Relaxed structures: P63/mmc WSe2(0001) on P212121 KAs(010)

8 cells of WSe2(0001) on 1 of KAs(010), with [11-20] along [100]; the film is strained by +1.1% and −3.0% in the plane and +0.9% along its normal. The learned potential PET-MAD placed the film on the substrate, for up to three pairs of terminations. DFT then relaxed up to 6 Å on each side of the interface, with the rest of the substrate held and the rest of the film rigid, and the same atoms of each slab alone.

The interface (28 As, 28 K, 64 Se and 32 W atoms), relaxed in r2SCAN+rVV10:
152
Lattice="6.4013 0 0 0 11.5512 0 0 0 64" pbc="T T F"
K 2.817 6.358 6.921
As 5.964 6.068 7.99
K 4.529 3.194 8.713
As 1.2 4.399 8.894
As 4.38 7.05 9.694
K 1.091 8.1 9.997
K 3.877 10.559 10.186
As 2.77 5.354 10.541
As 0.612 11.141 11.238
K 5.857 4.801 11.678
K 2.106 2.407 11.783
As 5.311 1.273 12.027
As 2.104 10.235 12.996
K 5.315 9.074 13.17
K 2.58 6.736 13.466
As 3.795 0.377 13.765
As 5.807 6.153 14.604
K 0.62 0.961 14.904
K 4.287 3.298 15.2
As 1.091 4.461 15.359
As 4.292 7.09 16.327
K 1.087 8.253 16.486
K 3.821 10.59 16.782
As 2.607 5.398 17.082
As 0.594 11.174 17.921
K 5.781 4.815 18.221
K 2.114 2.477 18.516
As 5.31 1.314 18.676
As 2.109 10.237 19.644
K 5.315 9.074 19.803
K 2.58 6.736 20.099
As 3.795 0.377 20.399
As 5.807 6.153 21.237
K 0.62 0.961 21.537
K 4.287 3.298 21.833
As 1.091 4.461 21.992
As 4.292 7.09 22.96
K 1.087 8.253 23.12
K 3.821 10.59 23.416
As 2.607 5.398 23.716
As 0.594 11.174 24.554
K 5.781 4.815 24.854
K 2.055 2.455 25.089
As 5.288 1.301 25.313
As 2.107 10.255 26.262
K 5.343 9.145 26.61
K 2.51 6.871 26.792
As 3.778 0.372 27.049
K 4.183 3.431 27.883
As 5.808 6.226 27.933
K 0.653 0.895 28.213
As 1 4.339 28.312
As 4.15 6.724 29.712
As 2.545 4.889 30.204
K 0.973 7.774 30.508
K 5.78 4.278 31.077
Se 2.685 0.698 33.784
Se 5.884 0.703 33.786
Se 1.091 3.577 33.804
Se 4.271 3.573 33.814
Se 2.686 6.467 33.772
Se 5.892 6.467 33.781
Se 1.087 9.362 33.782
Se 4.284 9.359 33.775
W 2.679 2.595 35.478
W 5.885 2.603 35.48
W 1.093 5.498 35.468
W 4.282 5.502 35.463
W 2.689 8.375 35.457
W 5.883 8.381 35.454
W 1.085 11.275 35.46
W 4.284 11.269 35.46
Se 2.685 0.685 37.149
Se 5.884 0.688 37.147
Se 2.688 6.476 37.148
Se 5.887 6.475 37.141
Se 1.085 9.357 37.131
Se 4.286 9.356 37.136
Se 1.083 3.587 37.155
Se 4.282 3.589 37.15
Se 2.683 2.558 40.404
Se 5.884 2.558 40.404
Se 1.083 5.446 40.404
Se 4.284 5.446 40.404
Se 2.683 8.334 40.404
Se 5.884 8.334 40.404
Se 1.083 11.222 40.404
Se 4.284 11.222 40.404
W 2.683 0.648 42.083
W 5.884 0.648 42.083
W 1.083 3.536 42.083
W 4.284 3.536 42.083
W 2.683 6.424 42.083
W 5.884 6.424 42.083
W 1.083 9.311 42.083
W 4.284 9.311 42.083
Se 2.683 2.558 43.762
Se 5.883 2.558 43.762
Se 1.082 5.446 43.762
Se 4.283 5.446 43.762
Se 2.683 8.333 43.762
Se 5.883 8.333 43.762
Se 1.082 11.221 43.762
Se 4.283 11.221 43.762
Se 2.658 0.649 46.997
Se 5.859 0.649 46.997
Se 1.058 3.537 46.997
Se 4.258 3.537 46.997
Se 2.658 6.425 46.997
Se 5.859 6.425 46.997
Se 1.058 9.312 46.997
Se 4.258 9.312 46.997
W 2.658 2.559 48.674
W 5.858 2.559 48.674
W 1.057 5.447 48.674
W 4.258 5.447 48.674
W 2.658 8.335 48.674
W 5.858 8.335 48.674
W 1.057 11.223 48.674
W 4.258 11.223 48.674
Se 2.659 0.649 50.352
Se 5.859 0.649 50.352
Se 1.058 3.537 50.352
Se 4.259 3.537 50.352
Se 2.659 6.425 50.352
Se 5.859 6.425 50.352
Se 1.058 9.313 50.352
Se 4.259 9.313 50.352
Se 2.662 2.535 53.669
Se 5.863 2.535 53.669
Se 1.062 5.423 53.669
Se 4.262 5.423 53.669
Se 2.662 8.31 53.669
Se 5.863 8.31 53.669
Se 1.062 11.198 53.669
Se 4.262 11.198 53.669
W 2.662 0.624 55.343
W 5.862 0.624 55.343
W 1.062 3.512 55.343
W 4.262 3.512 55.343
W 2.662 6.399 55.343
W 5.862 6.399 55.343
W 1.062 9.287 55.343
W 4.262 9.287 55.343
Se 2.664 2.536 57.019
Se 5.865 2.536 57.019
Se 1.064 5.424 57.019
Se 4.264 5.424 57.019
Se 2.664 8.312 57.019
Se 5.865 8.312 57.019
Se 1.064 11.2 57.019
Se 4.264 11.2 57.019

The strained slab of P63/mmc WSe2(0001) alone (64 Se and 32 W atoms), relaxed in r2SCAN+rVV10:
96
Lattice="6.4013 0 0 0 11.5512 0 0 0 38.4" pbc="T T F"
Se 2.686 0.701 7.556
Se 5.886 0.701 7.556
Se 1.085 3.589 7.556
Se 4.286 3.589 7.556
Se 2.686 6.477 7.556
Se 5.886 6.477 7.556
Se 1.085 9.365 7.556
Se 4.286 9.365 7.556
W 2.684 2.613 9.232
W 5.885 2.614 9.232
W 1.084 5.501 9.232
W 4.284 5.501 9.232
W 2.684 8.389 9.232
W 5.885 8.389 9.232
W 1.083 11.277 9.232
W 4.284 11.277 9.232
Se 2.684 0.704 10.906
Se 5.885 0.703 10.906
Se 1.084 3.59 10.906
Se 4.285 3.591 10.906
Se 2.684 6.478 10.907
Se 5.885 6.478 10.907
Se 1.084 9.367 10.906
Se 4.284 9.366 10.906
Se 2.68 2.569 14.23
Se 5.881 2.569 14.23
Se 1.08 5.456 14.23
Se 4.281 5.456 14.23
Se 2.68 8.344 14.23
Se 5.881 8.344 14.23
Se 1.08 11.232 14.23
Se 4.281 11.232 14.23
W 2.68 0.658 15.909
W 5.881 0.658 15.909
W 1.08 3.546 15.909
W 4.281 3.546 15.909
W 2.68 6.434 15.909
W 5.881 6.434 15.909
W 1.08 9.322 15.909
W 4.281 9.322 15.909
Se 2.68 2.568 17.588
Se 5.881 2.568 17.588
Se 1.08 5.456 17.588
Se 4.28 5.456 17.588
Se 2.68 8.344 17.588
Se 5.881 8.344 17.588
Se 1.08 11.232 17.588
Se 4.28 11.232 17.588
Se 2.655 0.659 20.822
Se 5.856 0.659 20.822
Se 1.055 3.547 20.822
Se 4.255 3.547 20.822
Se 2.655 6.435 20.822
Se 5.856 6.435 20.822
Se 1.055 9.323 20.822
Se 4.255 9.323 20.822
W 2.655 2.57 22.5
W 5.855 2.57 22.5
W 1.054 5.457 22.5
W 4.255 5.457 22.5
W 2.655 8.345 22.5
W 5.855 8.345 22.5
W 1.054 11.233 22.5
W 4.255 11.233 22.5
Se 2.656 0.66 24.178
Se 5.857 0.66 24.178
Se 1.056 3.548 24.178
Se 4.256 3.548 24.178
Se 2.656 6.435 24.178
Se 5.857 6.435 24.178
Se 1.056 9.323 24.178
Se 4.256 9.323 24.178
Se 2.659 2.545 27.494
Se 5.86 2.545 27.494
Se 1.059 5.433 27.494
Se 4.26 5.433 27.494
Se 2.659 8.321 27.494
Se 5.86 8.321 27.494
Se 1.059 11.209 27.494
Se 4.26 11.209 27.494
W 2.659 0.634 29.168
W 5.86 0.634 29.168
W 1.059 3.522 29.168
W 4.259 3.522 29.168
W 2.659 6.41 29.168
W 5.86 6.41 29.168
W 1.059 9.298 29.168
W 4.259 9.298 29.168
Se 2.661 2.547 30.844
Se 5.862 2.547 30.844
Se 1.061 5.434 30.844
Se 4.261 5.434 30.844
Se 2.661 8.322 30.844
Se 5.862 8.322 30.844
Se 1.061 11.21 30.844
Se 4.261 11.21 30.844
